Relaxed surfaces of CsCuRhAs2 (I-4m2)

Miller indices refer to the conventional cell with roughly a = 4.0 Å, c = 14.8 Å. A slab's termination, or an adsorbate's site, needn't be the most stable one. Unless it was free, the lattice is the bulk crystal's, which may come from another functional.

A (001) slab (8 As, 4 Cs, 4 Cu and 4 Rh atoms), relaxed in r2SCAN:
20
Lattice="5.8252 0 0 0 5.8252 0 0 0 30.7381" pbc="T T F"
Cs 0 0 8.524
As 2.913 0 10.511
As 0 2.913 10.511
Cu 1.467 1.467 11.78
Rh 4.364 1.461 11.779
Rh 1.461 4.364 11.779
Cu 4.358 4.358 11.78
As 0 0 13.018
As 2.913 2.913 13.062
Cs 2.913 0 15.369
Cs 0 2.913 15.369
As 0 0 17.72
As 2.913 2.913 17.677
Rh 1.461 1.461 18.959
Cu 4.358 1.467 18.958
Cu 1.467 4.358 18.958
Rh 4.364 4.364 18.959
As 2.913 0 20.227
As 0 2.913 20.227
Cs 0 0 22.214

A (001) slab with Cs beyond the crystal's formula (4 As, 3 Cs, 2 Cu and 2 Rh atoms), relaxed in r2SCAN:
11
Lattice="4.119 0 0 0 4.119 0 0 0 30.7381" pbc="T T F"
Cs 0 0 8.504
As 2.06 2.06 10.481
Cu 0 2.06 11.749
Rh 2.06 0 11.786
As 0 0 13.028
Cs 2.06 2.06 15.369
As 0 0 17.711
Cu 2.06 0 18.989
Rh 0 2.06 18.952
As 2.06 2.06 20.257
Cs 0 0 22.234
